Relaxed surfaces of GdIn7Se19S (P21)

Miller indices refer to the conventional cell with roughly a = 13.4 Å, b = 16.3 Å, c = 9.4 Å, beta = 125.0°. A slab's termination, or an adsorbate's site, needn't be the most stable one. Unless it was free, the lattice is the bulk crystal's, which may come from another functional.

A (10-1) slab (4 Gd, 28 In, 4 S and 76 Se atoms, net moment 28 μB), relaxed in r2SCAN with the first 60 atoms held:
112
Lattice="11.0394 0 0 0 16.4372 0 0 0 34.2414" pbc="T T F"
Se 6.466 2.373 12.158
Se 6.444 14.717 12.255
Se 6.106 6.498 12.559
Se 6.084 10.592 12.655
Se 10.063 8.199 12.831
Se 9.884 4.055 13.095
Se 9.953 12.383 13.108
Se 10.004 0.015 13.172
Se 5.562 3.584 14.019
Se 5.723 16.235 14.017
S 5.113 7.73 14.113
Se 5.596 12.24 14.31
Gd 7.652 8.321 14.383
In 10.792 10.226 14.407
In 10.678 6.221 14.454
In 10.953 14.413 14.541
In 10.884 2.101 14.568
In 7.929 4.039 14.924
In 8.076 0.001 15.002
In 8.06 12.395 15.012
Se 2.135 10.046 15.288
Se 2.322 14.219 15.313
Se 2.24 1.961 15.392
Se 2.011 5.991 15.354
Se 8.616 6.245 16.148
Se 8.836 10.195 16.214
Se 8.903 2.059 16.412
Se 9.007 14.397 16.421
Se 1.585 0.43 17.124
Se 1.377 4.528 17.14
Se 1.436 8.648 17.101
Se 1.644 12.747 17.085
Se 5.054 6.179 17.804
Se 5.158 10.277 17.813
Se 5.225 1.977 18.011
Se 5.444 14.464 18.077
Se 0.781 10.179 18.834
Se 0.886 1.827 18.937
Se 0.699 6.001 18.912
Se 1.01 14.21 18.871
In 6.001 4.177 19.214
In 5.985 8.219 19.223
In 6.132 12.257 19.301
In 3.107 6.194 19.685
In 3.177 10.32 19.657
Gd 6.409 0.102 19.842
In 3.269 2.007 19.818
In 3.383 14.439 19.771
Se 8.465 4.022 19.915
S 8.947 15.948 20.112
Se 8.337 8.016 20.208
Se 8.498 11.803 20.206
Se 4.107 4.165 21.117
Se 4.057 8.233 21.054
Se 4.176 12.274 21.13
Se 3.997 16.418 21.394
Se 7.977 2.373 21.57
Se 7.954 14.717 21.666
Se 7.617 6.498 21.971
Se 7.594 10.592 22.067
Se 10.813 8.175 8.032
Se 10.971 16.329 8.202
Se 3.594 6.137 8.353
Se 3.654 10.245 8.389
Se 3.701 1.931 8.596
Se 3.936 14.408 8.692
Se 10.288 6.26 9.295
Se 10.324 10.097 9.301
Se 10.418 1.758 9.527
Se 10.582 14.383 9.466
In 4.488 4.122 9.777
In 4.465 8.178 9.798
In 4.603 12.204 9.905
In 1.616 6.107 10.197
In 1.655 10.243 10.207
Gd 4.876 0.059 10.417
In 1.756 1.931 10.408
In 1.898 14.368 10.402
Se 6.949 4 10.484
S 7.422 15.956 10.699
Se 6.818 8.003 10.785
Se 6.98 11.791 10.789
Se 2.512 8.159 11.594
Se 2.579 4.125 11.679
Se 2.634 12.179 11.732
Se 2.496 16.375 12.004
Se 0.559 8.13 22.224
Se 0.379 3.991 22.509
Se 0.412 12.322 22.522
Se 0.494 16.374 22.597
Se 7.071 3.572 23.431
Se 7.245 16.216 23.443
S 6.641 7.728 23.538
Gd 9.191 8.281 23.788
In 1.283 10.147 23.791
Se 7.12 12.208 23.752
In 1.15 6.149 23.867
In 1.339 2.02 23.99
In 1.414 14.314 23.969
In 9.445 3.995 24.32
In 9.585 12.327 24.447
In 9.6 16.382 24.426
Se 3.701 10.254 24.577
Se 3.81 14.06 24.753
Se 3.688 2.238 24.896
Se 3.49 6.027 24.862
Se 10.111 6.199 25.534
Se 10.389 10.133 25.617
Se 10.394 2.021 25.822
Se 10.509 14.346 25.852
Se 3.32 12.106 25.975
Se 3.06 4.125 26.166

A (100) slab (4 Gd, 28 In, 4 S and 76 Se atoms, net moment 28 μB), relaxed in r2SCAN:
112
Lattice="9.5319 0 0 0 16.4372 0 0 0 40.0145" pbc="T T F"
S 7.95 7.741 7.403
Se 7.125 9.732 7.884
Se 7.891 13.163 8.084
Se 6.899 4.282 8.16
Se 6.275 6.511 8.39
Se 6.838 15.21 8.629
Gd 8.243 8.356 10.076
In 8.236 4.089 10.344
In 8.626 12.479 10.426
In 8.328 16.205 10.453
Se 0.179 1.992 10.89
Se 0.28 6.097 10.883
Se 0.467 10.346 11.039
Se 0.557 14.482 11.348
Se 6.749 8.3 12.518
Se 6.903 12.393 12.502
Se 6.773 4.132 12.576
Se 6.814 16.413 12.67
In 8.321 6.226 13.087
In 8.327 2.042 13.227
In 8.377 10.27 13.165
In 8.393 14.381 13.414
Se 3.325 6.313 13.498
Se 3.328 10.577 13.523
Se 3.368 2.186 13.759
Se 3.358 14.622 13.768
Se 1.689 7.81 14.409
Se 1.686 3.687 14.557
Se 1.665 11.965 14.552
Se 1.682 16.032 14.731
Se 9.52 6.399 15.325
Se 0.028 10.439 15.41
Se 9.507 2.283 15.469
In 4.505 6.171 15.739
In 4.529 10.332 15.738
Se 0.041 14.551 15.66
In 4.652 14.47 15.948
In 4.607 2.033 15.979
Se 6.306 0.07 16.405
Se 6.029 8.26 16.375
Se 6.09 4.2 16.508
Se 6.11 12.335 16.538
Se 2.994 6.224 17.98
Se 2.992 10.304 17.958
Se 3.183 14.464 18.168
Se 3.247 2.065 18.275
In 4.547 8.255 18.591
S 8.892 8.673 18.566
In 4.613 4.252 18.736
In 4.542 12.283 18.719
Se 9.127 4.207 18.993
Gd 5.096 16.422 18.997
Se 8.898 12.884 19.087
Se 8.918 0.217 19.241
Se 7.599 5.872 19.765
Se 7.527 9.913 19.797
Se 7.253 1.695 20.218
Se 7.182 14.09 20.25
Se 5.862 8.435 20.773
Se 5.883 4.666 20.928
Gd 0.153 8.203 21.017
Se 5.653 12.426 21.021
In 0.706 4.065 21.295
In 0.636 12.471 21.278
In 0.701 0.036 21.423
S 5.888 0.455 21.448
Se 2.001 10.284 21.739
Se 2.065 6.245 21.847
Se 2.254 14.443 22.034
Se 2.257 2.085 22.056
Se 8.67 4.117 23.476
Se 8.691 12.418 23.506
Se 8.751 0.041 23.64
Se 8.474 8.289 23.609
In 0.641 10.252 24.035
In 0.597 6.251 24.067
In 0.72 2.114 24.277
In 0.744 14.39 24.275
Se 5.207 6.332 24.354
Se 5.274 10.502 24.546
Se 5.221 2.22 24.605
Se 5.26 14.618 24.689
Se 3.566 7.813 25.284
Se 3.583 3.746 25.462
Se 3.562 11.906 25.458
Se 3.56 16.029 25.606
Se 1.891 6.404 26.247
Se 1.88 10.405 26.256
Se 1.921 2.358 26.491
Se 1.923 14.531 26.517
In 6.387 6.163 26.6
In 6.403 2.052 26.85
In 6.453 10.26 26.787
In 6.459 14.444 26.927
Se 7.966 8.195 27.344
Se 8.007 12.351 27.438
Se 8.031 0.081 27.497
Se 7.877 4.175 27.513
Se 4.691 6.263 28.666
Se 4.782 2.127 28.975
Se 5.07 10.211 29.125
Se 4.968 14.316 29.132
In 6.154 4.261 29.589
In 6.452 7.987 29.562
In 6.545 12.308 29.67
Gd 6.538 0.137 29.938
Se 7.942 6.991 31.386
Se 8.506 14.73 31.625
Se 6.889 4.944 31.93
Se 7.882 12.501 31.854
Se 7.655 1.513 32.13
S 6.83 15.96 32.611

A (001) slab (4 Gd, 28 In, 4 S and 76 Se atoms, net moment 28 μB), relaxed in r2SCAN with the first 50 atoms held:
112
Lattice="13.393 0 0 0 16.4372 0 0 0 30.9155" pbc="T T F"
In 8.391 6.221 12.25
In 1.7 8.219 12.346
In 8.504 10.226 12.297
Se 5.752 2.059 12.397
In 1.718 4.177 12.35
Se 12.427 4.165 12.374
Se 12.466 12.274 12.432
In 8.457 2.101 12.476
In 1.75 12.257 12.505
Se 5.819 14.397 12.476
In 8.526 14.413 12.506
Se 12.154 16.418 12.494
Gd 1.567 0.102 13.084
Se 2.978 4.022 14.581
Se 9.446 5.991 14.558
Se 9.58 10.046 14.598
Se 9.583 1.961 14.746
Se 2.682 8.016 14.7
Se 9.696 14.219 14.748
Se 2.798 11.803 14.811
S 3.183 15.948 15.06
Se 1.469 2.373 15.415
Se 7.74 4.528 15.383
Se 0.931 6.498 15.448
Se 7.809 8.648 15.397
Se 7.9 0.43 15.518
Se 0.847 10.592 15.5
Se 7.969 12.747 15.532
Se 1.385 14.717 15.468
S 12.525 7.73 15.855
Se 12.91 3.584 16.104
Se 6.013 6.001 16.168
Se 6.126 10.179 16.169
Se 13.027 16.235 16.216
Se 6.128 1.827 16.317
Se 12.73 12.24 16.334
Se 6.262 14.21 16.357
Gd 0.749 8.321 17.831
In 0.566 4.039 18.41
In 7.183 6.194 18.41
Se 9.89 6.179 18.439
Se 3.555 8.199 18.422
In 7.252 10.32 18.439
Se 3.242 4.055 18.484
Se 9.957 10.277 18.519
Se 3.282 12.383 18.541
In 0.615 0.001 18.57
In 7.204 2.007 18.618
In 0.597 12.395 18.565
In 7.318 14.439 18.665
Se 5.774 7.118 7.613
Se 5.903 10.335 7.877
Se 13.183 12.483 7.942
Se 11.003 3.875 8.045
Se 12.442 5.715 8.04
S 4.333 8.66 8.205
Se 12.223 1.91 8.346
Se 5.859 2.698 8.25
Se 11.815 10.61 8.35
Se 5.05 12.407 8.525
Se 11.956 14.393 8.552
Se 4.81 0.638 8.694
Gd 6.165 8.199 10.197
In 6.169 3.854 10.528
In 12.842 6.069 10.534
Se 8.992 8.214 10.623
Se 2.17 6.186 10.728
In 12.794 10.313 10.664
In 6.121 0.006 10.788
Se 8.788 0.01 10.831
In 12.777 1.991 10.848
Se 8.855 4.071 10.789
Se 2.104 10.286 10.769
In 6.16 12.38 10.838
Se 8.837 12.381 10.796
In 12.871 14.433 10.92
Se 2.056 1.981 11.002
Se 2.14 14.463 11.171
Se 5.725 6.046 11.965
Se 12.425 8.143 12.141
Se 5.82 10.213 12.235
Se 9.889 1.994 18.68
Se 3.284 16.361 18.774
Se 9.983 14.264 18.95
Se 0.176 6.244 19.744
Se 0.26 10.2 19.913
In 2.837 6.215 19.995
Se 0.211 2.067 20.146
Se 6.872 4.162 20.12
In 9.548 4.162 20.078
Se 6.921 8.229 20.084
In 9.588 8.224 20.127
In 2.932 10.21 20.068
Se 6.853 12.289 20.126
Se 0.145 14.405 20.188
In 2.915 2.094 20.251
Se 6.716 16.432 20.293
In 9.54 12.073 20.387
In 2.866 14.288 20.382
Gd 9.543 16.418 20.719
Se 10.898 8.857 22.221
Se 10.659 4.188 22.391
Se 3.753 6.174 22.363
Se 3.893 2.392 22.566
Se 3.485 10.129 22.57
S 11.376 0.442 22.71
Se 9.85 10.917 22.665
Se 4.705 12.094 22.87
Se 3.266 13.933 22.876
Se 9.806 2.116 23.038
Se 2.526 4.264 22.974
Se 9.935 15.336 23.303
